Relaxed surfaces of MnTiPt2 (P4/mmm)

Miller indices refer to the conventional cell with roughly a = 2.8 Å, c = 7.4 Å. A slab's termination, or an adsorbate's site, needn't be the most stable one. Unless it was free, the lattice is the bulk crystal's, which may come from another functional.

A (102) slab (10 Mn, 20 Pt and 10 Ti atoms, net moment 5.6 μB), relaxed in r2SCAN:
40
Lattice="5.6815 0 0 2.8408 9.3881 0 0 0 23.7542" pbc="T T F"
Pt 1.417 1.459 7.237
Pt 4.264 1.459 7.237
Mn 2.841 8.428 7.233
Mn 5.682 8.429 7.244
Ti 2.841 3.817 7.331
Ti 5.682 3.867 7.33
Pt 4.253 6.107 7.515
Pt 7.11 6.107 7.515
Ti 2.841 1.37 9.412
Ti 5.682 1.382 9.41
Pt 1.423 3.69 9.566
Pt 4.259 3.69 9.566
Pt 4.259 8.455 9.627
Pt 7.104 8.455 9.627
Mn 2.841 6.081 9.73
Mn 5.682 6.085 9.72
Pt 1.422 1.842 11.753
Pt 4.259 1.842 11.753
Mn 2.841 4.231 11.877
Mn 5.682 4.231 11.877
Ti 2.841 8.923 11.878
Ti 5.682 8.926 11.877
Pt 4.259 6.619 12.001
Pt 7.104 6.619 12.001
Mn 2.841 2.38 14.024
Mn 5.682 2.376 14.034
Pt 1.422 0.006 14.127
Pt 4.259 0.006 14.127
Pt 4.259 4.771 14.188
Pt 7.105 4.771 14.188
Ti 2.841 7.091 14.342
Ti 5.682 7.079 14.344
Pt 1.428 2.354 16.24
Pt 4.253 2.354 16.24
Ti 2.841 4.645 16.423
Ti 5.682 4.594 16.425
Mn 2.841 0.033 16.521
Mn 5.682 0.032 16.511
Pt 4.264 7.002 16.517
Pt 7.099 7.002 16.517

A (103) slab (24 Mn, 48 Pt and 24 Ti atoms, net moment 15.7 μB), relaxed in r2SCAN with the first 36 atoms held:
96
Lattice="5.6815 0 0 0 22.6704 0 0 0 25.9382" pbc="T T F"
Mn 0 7.064 11.096
Mn 2.841 7.064 11.096
Mn 0 18.399 11.096
Mn 2.841 18.399 11.096
Pt 1.42 9.361 11.561
Pt 4.261 9.361 11.561
Pt 1.42 20.696 11.561
Pt 4.261 20.696 11.561
Ti 0 0.333 12.038
Ti 2.841 0.324 12.027
Ti 0 11.668 12.038
Ti 2.841 11.659 12.027
Pt 1.42 2.631 12.504
Pt 4.261 2.631 12.504
Pt 1.42 13.966 12.504
Pt 4.261 13.966 12.504
Mn 0 4.928 12.969
Mn 2.841 4.928 12.969
Mn 0 16.263 12.969
Mn 2.841 16.263 12.969
Pt 1.42 7.225 13.434
Pt 4.261 7.225 13.434
Pt 1.42 18.56 13.434
Pt 4.261 18.56 13.434
Ti 0 9.523 13.901
Ti 2.841 9.532 13.911
Ti 0 20.858 13.901
Ti 2.841 20.867 13.911
Pt 1.42 0.495 14.377
Pt 4.261 0.495 14.377
Pt 1.42 11.83 14.377
Pt 4.261 11.83 14.377
Mn 0 2.792 14.842
Mn 2.841 2.792 14.842
Mn 0 14.127 14.842
Mn 2.841 14.127 14.842
Mn 0 0.682 7.503
Mn 2.841 0.682 7.502
Pt 1.425 14.159 7.884
Pt 4.256 14.159 7.884
Pt 1.425 2.899 7.956
Pt 4.256 2.899 7.956
Ti 2.841 5.129 8.329
Ti 2.841 16.313 8.338
Ti 0 5.099 8.355
Ti 0 16.288 8.357
Pt 1.416 7.248 8.893
Pt 4.266 7.248 8.893
Pt 1.415 18.451 8.881
Pt 4.266 18.451 8.881
Mn 0 20.672 9.019
Mn 0 9.472 9.141
Mn 2.841 20.671 9.065
Mn 2.841 9.468 9.159
Pt 1.419 0.187 9.701
Pt 4.262 0.187 9.701
Pt 1.42 11.666 9.784
Pt 4.262 11.666 9.784
Ti 0 13.875 10.067
Ti 2.841 13.881 10.073
Ti 0 2.488 10.16
Ti 2.841 2.493 10.156
Pt 1.422 4.757 10.587
Pt 4.26 4.757 10.587
Pt 1.421 16.104 10.64
Pt 4.261 16.104 10.64
Pt 1.421 5.086 15.298
Pt 4.261 5.086 15.298
Pt 1.422 16.433 15.351
Pt 4.26 16.433 15.351
Ti 0 18.702 15.778
Ti 2.841 18.698 15.782
Ti 0 7.316 15.871
Ti 2.841 7.31 15.865
Pt 1.42 9.524 16.154
Pt 4.262 9.524 16.154
Pt 1.419 21.004 16.237
Pt 4.262 21.004 16.237
Mn 0 11.719 16.797
Mn 2.841 11.723 16.779
Mn 0 0.518 16.919
Mn 2.841 0.519 16.873
Pt 1.416 13.942 17.045
Pt 4.266 13.942 17.045
Pt 1.415 2.74 17.058
Pt 4.266 2.74 17.058
Ti 0 4.903 17.581
Ti 2.841 4.878 17.6
Ti 0 16.091 17.583
Ti 2.841 16.062 17.609
Pt 1.425 18.292 17.982
Pt 4.256 18.292 17.982
Pt 1.425 7.032 18.055
Pt 4.256 7.032 18.055
Mn 0 20.509 18.435
Mn 2.841 20.508 18.436

A (001) slab (4 Mn, 8 Pt and 4 Ti atoms, net moment 2.7 μB), relaxed in r2SCAN with the first 8 atoms held:
16
Lattice="4.0175 0 0 0 4.0175 0 0 0 27.7832" pbc="T T F"
Ti 0 0 11.08
Ti 2.009 2.009 11.094
Pt 2.009 0 12.96
Pt 0 2.009 12.96
Mn 0 0 14.824
Mn 2.009 2.009 14.824
Pt 2.009 0 16.688
Pt 0 2.009 16.688
Mn 0 0 7.391
Mn 2.009 2.009 7.389
Pt 2.009 0 9.185
Pt 0 2.009 9.185
Ti 0 0 18.579
Ti 2.009 2.009 18.57
Pt 2.009 0 20.292
Pt 0 2.009 20.292

A (101) slab (16 Mn, 32 Pt and 16 Ti atoms, net moment 9.6 μB), relaxed in r2SCAN:
64
Lattice="7.9954 0 0 0 11.3631 0 0 0 25.3265" pbc="T T F"
Ti 3.641 0.268 7.513
Ti 3.662 8.242 7.505
Pt 1.428 1.447 7.977
Pt 1.341 4.26 7.99
Pt 1.424 7.079 7.961
Pt 1.601 9.943 7.963
Mn 7.133 2.859 8.643
Mn 7.14 5.667 8.638
Mn 7.187 8.537 8.619
Mn 7.178 11.354 8.629
Pt 4.852 9.939 9.149
Pt 4.955 1.441 9.305
Pt 4.979 7.077 9.3
Pt 4.97 4.265 9.399
Ti 2.67 2.861 9.734
Ti 2.657 5.693 9.744
Ti 2.546 0.025 9.913
Ti 2.533 8.483 9.904
Pt 0.296 1.433 10.715
Pt 0.392 4.262 10.717
Pt 0.284 7.088 10.715
Pt 0.303 9.942 10.701
Mn 6.022 8.54 11.329
Mn 6.02 11.346 11.326
Mn 6.047 2.861 11.385
Mn 6.042 5.664 11.388
Pt 3.709 1.437 11.922
Pt 3.649 4.262 11.91
Pt 3.709 7.09 11.914
Pt 3.688 9.943 11.901
Ti 1.486 2.832 12.647
Ti 1.462 0.009 12.679
Ti 1.482 5.698 12.65
Ti 1.467 8.506 12.676
Pt 7.235 1.403 13.405
Pt 7.256 4.261 13.425
Pt 7.235 7.114 13.412
Pt 7.295 9.941 13.417
Mn 4.902 8.54 13.938
Mn 4.898 11.343 13.941
Mn 4.924 2.857 14.001
Mn 4.922 5.664 13.998
Pt 2.653 1.408 14.612
Pt 2.646 4.262 14.625
Pt 2.665 7.116 14.612
Pt 2.557 9.942 14.61
Ti 0.403 2.816 15.413
Ti 0.416 5.721 15.422
Ti 0.292 8.511 15.583
Ti 0.279 11.343 15.592
Pt 5.974 9.938 15.928
Pt 5.99 1.4 16.022
Pt 5.965 7.127 16.026
Pt 6.093 4.265 16.177
Mn 3.766 2.85 16.697
Mn 3.757 5.667 16.708
Mn 3.804 8.537 16.688
Mn 3.811 11.345 16.684
Pt 1.52 1.393 17.35
Pt 1.608 9.944 17.337
Pt 1.348 4.261 17.364
Pt 1.525 7.125 17.365
Ti 7.303 2.573 17.813
Ti 7.282 5.962 17.821
